Relaxed structures: Im-3m Ta(110) on P21/m Pt6Si5(001)

11 cells of Ta(110) on 4 of Pt6Si5(001), with [3-31] along [1-10]; the film is strained by +4.2% and −1.2% in the plane and −1.8% along its normal. The learned potential PET-MAD placed the film on the substrate, for up to three pairs of terminations. DFT then relaxed up to 6 Å on each side of the interface, with the rest of the substrate held and the rest of the film rigid, and the same atoms of each slab alone.

The interface (Pt48Si40Ta55), relaxed in r2SCAN+rVV10:
143
Lattice="3.5181 6.1741 0 -10.5543 6.1741 0 0 0 38.4" pbc="T T F"
Pt -4.394 4.612 6.79
Pt -0.876 4.612 6.79
Pt -7.912 10.786 6.79
Pt -4.394 10.786 6.79
Si -0.875 0.788 6.912
Si -7.911 6.962 6.912
Si -4.393 6.962 6.912
Si -0.875 6.962 6.912
Pt -2.635 2.346 6.954
Pt 0.883 2.346 6.954
Pt -6.153 8.52 6.954
Pt -2.635 8.52 6.954
Si -6.154 4.36 8.327
Si -2.636 4.36 8.327
Si 0.882 4.36 8.327
Si -6.154 10.534 8.327
Si -2.639 1.571 9.162
Si 0.879 1.571 9.162
Si -6.157 7.745 9.162
Si -2.639 7.745 9.162
Pt -7.918 5.979 9.252
Pt -4.4 5.979 9.252
Pt -0.882 5.979 9.252
Pt 2.636 5.979 9.252
Pt -0.881 1.985 10.835
Pt -6.157 4.264 10.761
Pt -2.639 4.264 10.761
Pt 0.879 4.264 10.761
Pt -7.918 8.159 10.835
Pt -4.399 8.159 10.835
Pt -0.881 8.159 10.835
Pt -6.157 10.438 10.761
Si -7.916 5.726 11.683
Si -4.398 5.726 11.683
Si -0.88 5.726 11.683
Si 2.639 5.726 11.683
Si -2.639 2.625 12.542
Si 0.88 2.625 12.542
Si -6.157 8.799 12.542
Si -2.639 8.799 12.542
Pt -6.157 4.956 13.507
Pt -2.639 4.956 13.507
Pt 0.88 4.956 13.507
Pt -6.157 11.13 13.507
Pt -0.88 1.218 13.555
Pt -7.916 7.393 13.555
Pt -4.398 7.393 13.555
Pt -0.879 7.393 13.555
Si -4.398 3.55 14.52
Si -0.88 3.55 14.52
Si -7.916 9.724 14.52
Si -4.398 9.724 14.52
Si -9.675 6.623 15.379
Si -6.157 6.623 15.379
Si -2.639 6.623 15.379
Si 0.879 6.623 15.379
Pt -6.11 4.247 16.229
Pt 0.801 4.208 16.217
Pt -2.607 4.26 16.219
Pt -6.116 10.406 16.213
Pt -0.894 1.882 16.259
Pt -7.926 8.087 16.285
Pt -4.39 8.086 16.276
Pt -0.852 8.085 16.284
Si -7.937 10.525 17.785
Si -4.353 4.558 17.886
Si -0.919 4.581 17.918
Pt -9.721 6.387 17.886
Pt -6.155 6.401 17.893
Pt -2.642 6.441 17.883
Pt 0.9 6.353 17.862
Si -4.379 10.719 17.863
Si -0.895 1.871 18.618
Si -7.993 7.873 18.722
Si -0.688 7.997 18.705
Si -4.411 8.062 18.676
Si 0.845 5.116 20.082
Pt -7.925 9.812 20.088
Si -6.264 11.432 20.119
Pt -1.075 3.744 20.188
Pt -4.261 3.762 20.156
Si -6.108 5.31 20.199
Pt -2.546 7.92 20.227
Pt -4.418 9.965 20.171
Si -2.618 5.55 20.274
Pt 1.116 7.409 20.44
Pt -6.135 7.698 20.364
Pt 0.672 1.418 20.461
Ta 2.5 5.537 22.4
Ta -6.206 3.749 22.454
Ta -8.607 6.01 22.466
Ta -5.745 9.448 22.517
Ta -0.821 2.24 22.618
Ta -3.221 4.407 22.603
Ta -0.379 5.127 22.568
Ta -3.066 7.138 22.643
Ta -0.272 7.917 22.578
Ta -8.528 8.846 22.574
Ta -5.842 6.553 22.723
Ta 0.532 1.023 24.791
Ta 0.818 3.86 24.815
Ta -7.511 4.941 24.791
Ta 1.157 6.651 24.775
Ta -4.338 8.345 24.842
Ta -6.878 10.59 24.805
Ta -2.044 3.28 24.882
Ta -4.599 5.512 24.887
Ta -1.712 6.1 24.876
Ta -7.183 7.779 24.852
Ta -1.437 8.904 24.851
Ta -0.784 2.156 27.109
Ta -6.221 3.84 27.109
Ta -3.343 4.402 27.109
Ta -0.465 4.963 27.109
Ta 2.414 5.524 27.109
Ta -8.78 6.085 27.109
Ta -5.902 6.647 27.109
Ta -3.023 7.208 27.109
Ta -0.145 7.769 27.109
Ta -8.46 8.892 27.109
Ta -5.582 9.453 27.109
Ta 0.498 1.038 29.437
Ta -2.06 3.284 29.437
Ta 0.818 3.845 29.437
Ta -7.497 4.967 29.437
Ta -4.619 5.529 29.437
Ta -1.74 6.09 29.437
Ta 1.138 6.651 29.437
Ta -7.177 7.774 29.437
Ta -4.299 8.335 29.437
Ta -1.42 8.896 29.437
Ta -6.857 10.58 29.437
Ta -0.778 2.165 31.595
Ta -6.215 3.849 31.595
Ta -3.337 4.41 31.595
Ta -0.458 4.971 31.595
Ta 2.42 5.533 31.595
Ta -8.774 6.094 31.595
Ta -5.895 6.655 31.595
Ta -3.017 7.216 31.595
Ta -0.138 7.778 31.595
Ta -8.454 8.9 31.595
Ta -5.575 9.462 31.595

The strained slab of Im-3m Ta(110) alone (Ta55), relaxed in r2SCAN+rVV10:
55
Lattice="3.5181 6.1741 0 -10.5543 6.1741 0 0 0 22.4" pbc="T T F"
Ta -0.788 2.115 6.724
Ta -6.225 3.798 6.724
Ta -3.346 4.359 6.724
Ta -0.467 4.921 6.724
Ta 2.41 5.482 6.724
Ta -8.783 6.043 6.724
Ta -5.905 6.605 6.724
Ta -3.027 7.166 6.724
Ta -0.148 7.727 6.724
Ta -8.463 8.85 6.724
Ta -5.585 9.411 6.724
Ta 0.491 0.992 8.91
Ta -2.067 3.237 8.91
Ta 0.811 3.798 8.91
Ta -7.504 4.92 8.91
Ta -4.626 5.482 8.91
Ta -1.748 6.043 8.91
Ta 1.131 6.604 8.91
Ta -7.184 7.727 8.91
Ta -4.306 8.288 8.91
Ta -1.428 8.85 8.91
Ta -6.865 10.533 8.91
Ta -0.789 2.114 11.201
Ta -6.226 3.797 11.201
Ta -3.347 4.359 11.201
Ta -0.469 4.92 11.201
Ta 2.41 5.481 11.201
Ta -8.784 6.042 11.201
Ta -5.906 6.604 11.201
Ta -3.027 7.165 11.201
Ta -0.149 7.726 11.201
Ta -8.464 8.849 11.201
Ta -5.586 9.41 11.201
Ta 0.494 0.995 13.529
Ta -2.064 3.241 13.529
Ta 0.814 3.802 13.529
Ta -7.501 4.924 13.529
Ta -4.623 5.486 13.529
Ta -1.744 6.047 13.529
Ta 1.134 6.608 13.529
Ta -7.181 7.731 13.529
Ta -4.303 8.292 13.529
Ta -1.425 8.853 13.529
Ta -6.862 10.537 13.529
Ta -0.782 2.122 15.686
Ta -6.219 3.806 15.686
Ta -3.341 4.367 15.686
Ta -0.462 4.928 15.686
Ta 2.416 5.49 15.686
Ta -8.778 6.051 15.686
Ta -5.899 6.612 15.686
Ta -3.021 7.174 15.686
Ta -0.142 7.735 15.686
Ta -8.458 8.857 15.686
Ta -5.58 9.419 15.686

The interface (Pt48Si40Ta55), relaxed in r2SCAN+rVV10:
143
Lattice="3.5181 6.1741 0 -10.5543 6.1741 0 0 0 38.4" pbc="T T F"
Si -2.634 3.258 6.638
Si 0.884 3.258 6.638
Si -6.152 9.432 6.638
Si -2.634 9.432 6.638
Pt -7.911 4.916 7.222
Pt -4.393 4.916 7.222
Pt -0.875 4.916 7.222
Pt 2.643 4.916 7.222
Si -9.671 6.887 7.207
Si -6.153 6.887 7.207
Si -2.635 6.887 7.207
Si 0.883 6.887 7.207
Pt -0.882 0.927 8.931
Pt -7.918 7.102 8.931
Pt -4.4 7.101 8.931
Pt -0.882 7.102 8.931
Pt -2.637 3.326 9.008
Pt 0.882 3.326 9.008
Pt -6.155 9.5 9.008
Pt -2.637 9.5 9.008
Si -7.913 4.798 9.771
Si -4.395 4.798 9.771
Si -0.877 4.798 9.771
Si 2.641 4.798 9.771
Si -2.637 1.645 10.669
Si 0.881 1.645 10.669
Si -6.155 7.819 10.669
Si -2.637 7.819 10.669
Pt -6.157 4.007 11.658
Pt -2.639 4.007 11.658
Pt 0.879 4.007 11.658
Pt -7.916 6.444 11.707
Pt -4.398 6.444 11.707
Pt -0.879 6.444 11.707
Pt 2.639 6.444 11.707
Pt -6.157 10.181 11.658
Si -4.398 2.601 12.672
Si -0.88 2.601 12.672
Si -7.916 8.775 12.672
Si -4.398 8.775 12.672
Si -9.675 5.674 13.53
Si -6.157 5.674 13.53
Si -2.639 5.674 13.53
Si 0.879 5.674 13.53
Pt -0.879 0.954 14.434
Pt -2.639 3.282 14.359
Pt 0.879 3.282 14.359
Pt -7.916 7.128 14.434
Pt -4.398 7.128 14.434
Pt -0.879 7.128 14.434
Pt -6.157 9.457 14.359
Pt -2.639 9.457 14.359
Si -4.4 3.526 15.98
Si -0.858 3.579 16.021
Pt -6.172 5.444 16.019
Pt -2.644 5.425 16.015
Pt 0.901 5.439 16.003
Si -7.922 9.739 15.998
Si -4.406 9.707 15.983
Pt -6.17 11.624 16.026
Si -4.411 6.939 16.824
Si -0.891 6.943 16.837
Si -7.933 6.97 16.839
Si -0.876 0.847 16.851
Pt -4.445 2.705 18.187
Pt -4.412 8.846 18.175
Pt -7.884 8.898 18.198
Pt -0.831 2.774 18.273
Si -6.184 4.245 18.288
Si -6.156 10.445 18.315
Si -2.665 4.238 18.355
Si 0.952 4.303 18.415
Pt 0.858 6.618 18.512
Pt -2.676 6.528 18.555
Pt -9.713 6.578 18.593
Pt -6.194 6.572 18.585
Pt -7.892 4.734 20.101
Pt -4.626 4.849 20.313
Si -0.839 1.365 20.429
Si -4.496 7.195 20.421
Si -0.725 7.3 20.37
Pt 1.179 2.6 20.549
Pt -2.677 2.896 20.465
Pt 2.438 5.21 20.524
Si -7.818 7.016 20.502
Pt -2.651 8.684 20.488
Pt -6.216 8.913 20.509
Pt -0.52 4.964 20.597
Ta 1.139 6.916 22.611
Ta -4.652 3.002 22.653
Ta -7.334 5.267 22.669
Ta -1.758 6.397 22.679
Ta -4.235 8.653 22.691
Ta -6.643 10.733 22.659
Ta 0.515 1.169 22.798
Ta -1.769 3.564 22.77
Ta 1.002 4.094 22.767
Ta -4.559 5.866 22.816
Ta -7.202 8.036 22.83
Ta 2.517 5.787 24.939
Ta -0.656 2.4 25.033
Ta -6.073 4.109 24.97
Ta -3.224 4.679 25
Ta -0.376 5.254 24.972
Ta -8.656 6.327 25.01
Ta -5.788 6.918 25.035
Ta -2.899 7.506 24.973
Ta -0.01 8.037 24.989
Ta -5.465 9.726 25.006
Ta -8.364 9.165 25.059
Ta 0.614 1.302 27.274
Ta -4.824 2.986 27.274
Ta -1.945 3.547 27.274
Ta 0.933 4.109 27.274
Ta -7.382 5.231 27.274
Ta -4.504 5.792 27.274
Ta -1.625 6.354 27.274
Ta 1.253 6.915 27.274
Ta -7.062 8.037 27.274
Ta -4.184 8.599 27.274
Ta -6.742 10.844 27.274
Ta -0.662 2.429 29.602
Ta -6.099 4.113 29.602
Ta -3.221 4.674 29.602
Ta -0.342 5.236 29.602
Ta 2.536 5.797 29.602
Ta -8.658 6.358 29.602
Ta -5.779 6.919 29.602
Ta -2.901 7.481 29.602
Ta -0.022 8.042 29.602
Ta -8.338 9.165 29.602
Ta -5.46 9.726 29.602
Ta 0.62 1.311 31.76
Ta -4.817 2.994 31.76
Ta -1.939 3.556 31.76
Ta 0.94 4.117 31.76
Ta -7.376 5.24 31.76
Ta -4.497 5.801 31.76
Ta -1.619 6.362 31.76
Ta 1.26 6.923 31.76
Ta -7.056 8.046 31.76
Ta -4.178 8.607 31.76
Ta -6.736 10.852 31.76

The interface (Pt48Si40Ta55), relaxed in r2SCAN+rVV10:
143
Lattice="3.5181 6.1741 0 -10.5543 6.1741 0 0 0 38.4" pbc="T T F"
Pt -4.389 2.641 6.891
Pt -0.871 2.641 6.891
Si -6.147 4.181 6.881
Si -2.629 4.181 6.881
Si 0.889 4.181 6.881
Pt -7.907 8.815 6.891
Pt -4.389 8.815 6.891
Si -6.147 10.355 6.881
Pt -9.669 6.499 7.318
Pt -6.151 6.499 7.318
Pt -2.633 6.499 7.318
Pt 0.885 6.499 7.318
Pt -7.915 4.784 8.841
Pt -4.397 4.784 8.841
Pt -0.879 4.784 8.841
Pt 2.639 4.784 8.841
Si -0.873 0.949 8.889
Si -7.91 7.123 8.889
Si -4.391 7.123 8.889
Si -0.873 7.123 8.889
Pt -2.634 2.506 9.188
Pt 0.884 2.506 9.188
Pt -6.152 8.681 9.188
Pt -2.634 8.681 9.188
Si -6.156 4.447 10.544
Si -2.638 4.447 10.544
Si 0.88 4.447 10.544
Si -6.156 10.621 10.544
Pt -7.917 5.998 11.349
Pt -4.399 5.998 11.349
Pt -0.881 5.998 11.349
Pt 2.637 5.998 11.349
Si -2.639 1.69 11.386
Si 0.879 1.69 11.386
Si -6.157 7.864 11.386
Si -2.639 7.864 11.386
Pt -6.157 4.272 12.942
Pt -2.639 4.272 12.942
Pt 0.879 4.272 12.942
Pt -6.157 10.446 12.942
Pt -0.88 1.943 13.017
Pt -7.916 8.117 13.017
Pt -4.398 8.117 13.017
Pt -0.88 8.117 13.017
Si -7.916 5.726 13.847
Si -4.398 5.726 13.847
Si -0.88 5.726 13.847
Si 2.639 5.726 13.847
Si -2.639 2.625 14.705
Si 0.88 2.625 14.705
Si -6.157 8.799 14.705
Si -2.639 8.799 14.705
Pt -0.867 7.356 15.65
Pt -0.884 1.183 15.688
Pt -2.64 4.927 15.687
Pt 0.871 4.911 15.744
Pt -6.191 4.961 15.693
Pt -7.915 7.378 15.706
Pt -4.385 7.371 15.669
Pt -6.18 11.104 15.761
Si -4.417 3.587 16.638
Si -0.91 3.549 16.734
Si -7.918 9.738 16.745
Si -4.38 9.792 16.703
Si -2.638 6.596 17.508
Si 0.845 6.57 17.525
Si -9.682 6.658 17.49
Si -6.074 6.611 17.561
Pt -4.317 8.113 18.314
Pt -0.892 8.066 18.273
Pt -0.96 1.852 18.385
Pt -7.855 8.053 18.394
Pt 0.757 4.073 18.535
Pt -5.984 4.327 18.479
Pt -2.731 4.34 18.456
Pt -6.073 10.314 18.601
Pt 0.718 6.425 20.015
Pt -9.703 6.564 19.978
Si 2.627 5.007 20.068
Si -7.763 5.174 20.138
Pt -2.742 6.663 20.128
Si -1.115 4.819 20.226
Pt -5.744 6.475 20.18
Si -4.329 4.426 20.328
Si -5.03 8.871 20.436
Si 0.018 2.631 20.52
Si -0.933 8.153 20.585
Si -7.621 8.807 20.637
Ta 2.134 6.979 22.311
Ta -5.931 10.877 22.277
Ta 1.672 4.212 22.367
Ta -3.302 8.577 22.404
Ta -6.554 5.18 22.538
Ta -3.736 5.899 22.513
Ta -0.834 6.393 22.493
Ta -9.086 7.567 22.484
Ta -1.155 3.613 22.567
Ta -6.21 8.013 22.581
Ta -4.056 3.173 22.685
Ta 0.501 5.281 24.735
Ta -7.865 6.404 24.744
Ta -7.54 9.237 24.749
Ta -4.674 9.786 24.715
Ta -7.179 12.022 24.66
Ta -2.678 1.871 24.773
Ta 0.164 2.475 24.767
Ta -2.421 4.733 24.807
Ta -4.979 6.973 24.81
Ta -2.102 7.531 24.758
Ta -5.338 4.174 24.851
Ta -4.01 3.037 27.037
Ta -1.132 3.599 27.037
Ta 1.747 4.16 27.037
Ta -6.569 5.282 27.037
Ta -3.69 5.844 27.037
Ta -0.812 6.405 27.037
Ta 2.067 6.966 27.037
Ta -9.127 7.528 27.037
Ta -6.249 8.089 27.037
Ta -3.37 8.65 27.037
Ta -5.929 10.895 27.037
Ta -2.727 1.919 29.365
Ta 0.151 2.481 29.365
Ta -5.286 4.165 29.365
Ta -2.407 4.726 29.365
Ta 0.471 5.287 29.365
Ta -7.844 6.41 29.365
Ta -4.966 6.971 29.365
Ta -2.088 7.532 29.365
Ta -7.525 9.216 29.365
Ta -4.646 9.777 29.365
Ta -7.205 12.023 29.365
Ta -4.004 3.046 31.523
Ta -1.125 3.607 31.523
Ta 1.753 4.168 31.523
Ta -6.562 5.291 31.523
Ta -3.684 5.852 31.523
Ta -0.806 6.414 31.523
Ta 2.073 6.975 31.523
Ta -9.121 7.536 31.523
Ta -6.243 8.098 31.523
Ta -3.364 8.659 31.523
Ta -5.923 10.904 31.523
